Relaxed structures from a DFT study of Rh(CO) adsorbed on Rh(111)

They can include metastable forms and reference structures, such as a clean host or a free molecule. Learned potentials proposed many of the starting structures, and made any amorphous part.

A slab (CORh65), relaxed in rev-vdW-DF2 with the first 32 atoms held:
67
Lattice="10.7803 0 0 -5.3901 9.336 0 0 0 22.5" pbc="T T F"
Rh 0 1.556 6
Rh 2.695 1.556 6
Rh 5.39 1.556 6
Rh 8.085 1.556 6
Rh -1.347 3.89 6
Rh 1.347 3.89 6
Rh 4.043 3.89 6
Rh 6.738 3.89 6
Rh -2.695 6.224 6
Rh 0 6.224 6
Rh 2.695 6.224 6
Rh 5.39 6.224 6
Rh -4.043 8.558 6
Rh -1.348 8.558 6
Rh 1.348 8.558 6
Rh 4.043 8.558 6
Rh 1.347 0.778 8.2
Rh 4.043 0.778 8.2
Rh 6.738 0.778 8.2
Rh 9.433 0.778 8.2
Rh 0 3.112 8.2
Rh 2.695 3.112 8.2
Rh 5.39 3.112 8.2
Rh 8.085 3.112 8.2
Rh -1.347 5.446 8.2
Rh 1.347 5.446 8.2
Rh 4.043 5.446 8.2
Rh 6.738 5.446 8.2
Rh -2.695 7.78 8.2
Rh 0 7.78 8.2
Rh 2.695 7.78 8.2
Rh 5.39 7.78 8.2
Rh 2.688 0.012 10.368
Rh 5.381 0.016 10.374
Rh 8.077 0.008 10.367
Rh 10.771 0.005 10.364
Rh 1.344 2.34 10.367
Rh 4.04 2.343 10.375
Rh 6.729 2.34 10.36
Rh 9.422 2.337 10.367
Rh -0.005 4.672 10.367
Rh 2.707 4.661 10.4
Rh 5.381 4.666 10.375
Rh 8.067 4.668 10.374
Rh -1.357 7.008 10.36
Rh 1.341 7.005 10.367
Rh 4.036 7.003 10.366
Rh 6.724 7.003 10.367
Rh -0.019 1.563 12.531
Rh 2.656 1.556 12.536
Rh -1.365 3.902 12.531
Rh 1.304 3.897 12.535
Rh -2.707 6.233 12.528
Rh -0.018 6.235 12.53
Rh 2.667 6.259 12.535
Rh 5.373 6.261 12.534
Rh -4.056 8.566 12.532
Rh -1.361 8.565 12.528
Rh 1.329 8.569 12.531
Rh 4.027 8.572 12.531
Rh 5.37 1.522 12.55
Rh 8.077 1.561 12.55
Rh 6.759 3.925 12.551
Rh 3.993 3.921 12.697
Rh 5.628 2.976 14.58
C 3.965 3.988 14.674
O 3.353 4.393 15.601

A slab (CORh65), relaxed in rev-vdW-DF2 with the first 32 atoms held:
67
Lattice="10.7803 0 0 -5.3901 9.336 0 0 0 22.5" pbc="T T F"
Rh 0 1.556 6
Rh 2.695 1.556 6
Rh 5.39 1.556 6
Rh 8.085 1.556 6
Rh -1.347 3.89 6
Rh 1.347 3.89 6
Rh 4.043 3.89 6
Rh 6.738 3.89 6
Rh -2.695 6.224 6
Rh 0 6.224 6
Rh 2.695 6.224 6
Rh 5.39 6.224 6
Rh -4.043 8.558 6
Rh -1.348 8.558 6
Rh 1.348 8.558 6
Rh 4.043 8.558 6
Rh 1.347 0.778 8.2
Rh 4.043 0.778 8.2
Rh 6.738 0.778 8.2
Rh 9.433 0.778 8.2
Rh 0 3.112 8.2
Rh 2.695 3.112 8.2
Rh 5.39 3.112 8.2
Rh 8.085 3.112 8.2
Rh -1.347 5.446 8.2
Rh 1.347 5.446 8.2
Rh 4.043 5.446 8.2
Rh 6.738 5.446 8.2
Rh -2.695 7.78 8.2
Rh 0 7.78 8.2
Rh 2.695 7.78 8.2
Rh 5.39 7.78 8.2
Rh 2.693 0.004 10.365
Rh 5.383 0.018 10.386
Rh 8.072 0.005 10.364
Rh 10.775 0.003 10.363
Rh 1.346 2.335 10.371
Rh 4.049 2.327 10.384
Rh 6.727 2.334 10.362
Rh 9.416 2.335 10.374
Rh -0.01 4.668 10.363
Rh 2.694 4.665 10.365
Rh 5.382 4.662 10.366
Rh 8.072 4.66 10.379
Rh -1.354 7.011 10.369
Rh 1.338 7.011 10.366
Rh 4.036 7.005 10.366
Rh 6.733 7.004 10.363
Rh 8.128 1.522 12.54
Rh -0.002 1.561 12.536
Rh 2.671 1.557 12.533
Rh 1.33 3.898 12.532
Rh 4.012 3.916 12.533
Rh 6.719 3.958 12.542
Rh -2.701 6.233 12.537
Rh -0.01 6.222 12.53
Rh 2.68 6.228 12.528
Rh 5.378 6.238 12.529
Rh 1.347 8.539 12.533
Rh -4.051 8.561 12.528
Rh -1.366 8.556 12.532
Rh 4.037 8.555 12.531
Rh -1.356 3.89 12.555
Rh 5.372 1.558 12.713
Rh 7.063 2.533 14.57
C 5.34 1.612 14.683
O 4.701 1.306 15.63

A slab (CORh65), relaxed in rev-vdW-DF2 with the first 32 atoms held:
67
Lattice="10.7803 0 0 -5.3901 9.336 0 0 0 22.5" pbc="T T F"
Rh 0 1.556 6
Rh 2.695 1.556 6
Rh 5.39 1.556 6
Rh 8.085 1.556 6
Rh -1.347 3.89 6
Rh 1.347 3.89 6
Rh 4.043 3.89 6
Rh 6.738 3.89 6
Rh -2.695 6.224 6
Rh 0 6.224 6
Rh 2.695 6.224 6
Rh 5.39 6.224 6
Rh -4.043 8.558 6
Rh -1.348 8.558 6
Rh 1.348 8.558 6
Rh 4.043 8.558 6
Rh 1.347 0.778 8.2
Rh 4.043 0.778 8.2
Rh 6.738 0.778 8.2
Rh 9.433 0.778 8.2
Rh 0 3.112 8.2
Rh 2.695 3.112 8.2
Rh 5.39 3.112 8.2
Rh 8.085 3.112 8.2
Rh -1.347 5.446 8.2
Rh 1.347 5.446 8.2
Rh 4.043 5.446 8.2
Rh 6.738 5.446 8.2
Rh -2.695 7.78 8.2
Rh 0 7.78 8.2
Rh 2.695 7.78 8.2
Rh 5.39 7.78 8.2
Rh -0.002 0.01 10.377
Rh 2.688 0.01 10.371
Rh 5.385 0.002 10.365
Rh 8.081 0.002 10.365
Rh -1.342 2.337 10.381
Rh 1.342 2.344 10.364
Rh 4.028 2.335 10.379
Rh 6.733 2.334 10.37
Rh -0.011 4.669 10.361
Rh 2.695 4.668 10.364
Rh 5.383 4.667 10.367
Rh 8.081 4.667 10.368
Rh -4.049 7.013 10.37
Rh -1.354 7.006 10.37
Rh 1.342 7.004 10.365
Rh 4.037 7.006 10.369
Rh 5.389 1.562 12.534
Rh 8.071 1.558 12.533
Rh -1.358 3.899 12.543
Rh 1.337 3.949 12.547
Rh 4.035 3.894 12.543
Rh 6.727 3.896 12.534
Rh -2.705 6.226 12.534
Rh -0.009 6.229 12.535
Rh 2.686 6.227 12.537
Rh 5.383 6.223 12.533
Rh -4.049 8.549 12.538
Rh -1.352 8.55 12.535
Rh 1.341 8.56 12.532
Rh 4.029 8.553 12.535
Rh -0.053 1.544 12.56
Rh 2.736 1.54 12.557
Rh 1.344 2.218 14.544
C 1.351 0.708 15.592
O -4.034 9.05 16.186

A slab (CORh65), relaxed in rev-vdW-DF2 with the first 32 atoms held:
67
Lattice="10.7803 0 0 -5.3901 9.336 0 0 0 22.5" pbc="T T F"
Rh 0 1.556 6
Rh 2.695 1.556 6
Rh 5.39 1.556 6
Rh 8.085 1.556 6
Rh -1.347 3.89 6
Rh 1.347 3.89 6
Rh 4.043 3.89 6
Rh 6.738 3.89 6
Rh -2.695 6.224 6
Rh 0 6.224 6
Rh 2.695 6.224 6
Rh 5.39 6.224 6
Rh -4.043 8.558 6
Rh -1.348 8.558 6
Rh 1.348 8.558 6
Rh 4.043 8.558 6
Rh 1.347 0.778 8.2
Rh 4.043 0.778 8.2
Rh 6.738 0.778 8.2
Rh 9.433 0.778 8.2
Rh 0 3.112 8.2
Rh 2.695 3.112 8.2
Rh 5.39 3.112 8.2
Rh 8.085 3.112 8.2
Rh -1.347 5.446 8.2
Rh 1.347 5.446 8.2
Rh 4.043 5.446 8.2
Rh 6.738 5.446 8.2
Rh -2.695 7.78 8.2
Rh 0 7.78 8.2
Rh 2.695 7.78 8.2
Rh 5.39 7.78 8.2
Rh 5.383 4.673 10.347
Rh 2.693 0.002 10.362
Rh 8.083 0.003 10.372
Rh 10.773 0.002 10.366
Rh 1.343 2.341 10.366
Rh 4.042 2.341 10.374
Rh 6.731 2.345 10.372
Rh 9.425 2.339 10.364
Rh -0.003 4.67 10.372
Rh 2.696 4.674 10.375
Rh 8.073 4.669 10.372
Rh -1.344 7 10.37
Rh 1.366 6.992 10.387
Rh 4.038 7 10.375
Rh 6.732 7 10.374
Rh 0.004 9.335 10.37
Rh 2.683 1.548 12.529
Rh 5.388 1.549 12.538
Rh -0.012 1.564 12.531
Rh 8.07 1.571 12.538
Rh 3.998 3.829 12.533
Rh -1.368 3.897 12.538
Rh 1.314 3.882 12.534
Rh -2.689 6.231 12.538
Rh -0.005 6.228 12.538
Rh 5.421 6.294 12.533
Rh -4.04 8.574 12.529
Rh -1.349 8.56 12.532
Rh 1.342 8.563 12.538
Rh 4.034 8.593 12.533
Rh 6.716 3.904 12.58
Rh 2.704 6.22 12.693
C 3.468 5.781 14.427
Rh 5.207 4.772 14.535
O 3.319 5.867 15.616

A slab (CORh65), relaxed in rev-vdW-DF2 with the first 32 atoms held:
67
Lattice="10.7803 0 0 -5.3901 9.336 0 0 0 22.5" pbc="T T F"
Rh 0 1.556 6
Rh 2.695 1.556 6
Rh 5.39 1.556 6
Rh 8.085 1.556 6
Rh -1.347 3.89 6
Rh 1.347 3.89 6
Rh 4.043 3.89 6
Rh 6.738 3.89 6
Rh -2.695 6.224 6
Rh 0 6.224 6
Rh 2.695 6.224 6
Rh 5.39 6.224 6
Rh -4.043 8.558 6
Rh -1.348 8.558 6
Rh 1.348 8.558 6
Rh 4.043 8.558 6
Rh 1.347 0.778 8.2
Rh 4.043 0.778 8.2
Rh 6.738 0.778 8.2
Rh 9.433 0.778 8.2
Rh 0 3.112 8.2
Rh 2.695 3.112 8.2
Rh 5.39 3.112 8.2
Rh 8.085 3.112 8.2
Rh -1.347 5.446 8.2
Rh 1.347 5.446 8.2
Rh 4.043 5.446 8.2
Rh 6.738 5.446 8.2
Rh -2.695 7.78 8.2
Rh 0 7.78 8.2
Rh 2.695 7.78 8.2
Rh 5.39 7.78 8.2
Rh 2.682 0.001 10.367
Rh 5.382 0.007 10.359
Rh 8.08 0.004 10.368
Rh 10.775 -0.001 10.368
Rh 1.338 2.334 10.363
Rh 4.035 2.345 10.381
Rh 9.423 2.34 10.368
Rh 6.729 2.357 10.39
Rh -0.011 4.666 10.368
Rh 2.694 4.663 10.377
Rh 5.389 4.676 10.37
Rh 8.079 4.675 10.351
Rh -1.357 7.002 10.361
Rh 1.346 7.002 10.359
Rh 4.052 6.991 10.386
Rh 6.737 7.001 10.354
Rh 2.669 1.537 12.525
Rh 5.376 1.53 12.524
Rh 8.074 1.549 12.536
Rh -0.019 1.556 12.532
Rh 1.31 3.887 12.525
Rh -0.012 6.232 12.527
Rh 2.651 6.241 12.527
Rh -2.663 6.252 12.496
Rh -4.063 8.558 12.55
Rh -1.355 8.556 12.527
Rh 1.334 8.562 12.526
Rh 4.024 8.565 12.537
Rh -1.365 3.891 12.551
Rh 3.967 3.859 12.567
Rh 6.747 3.865 12.637
Rh 5.36 6.256 12.634
C 5.468 4.734 14.101
Rh 7.068 5.637 14.64
O 4.558 4.218 14.756
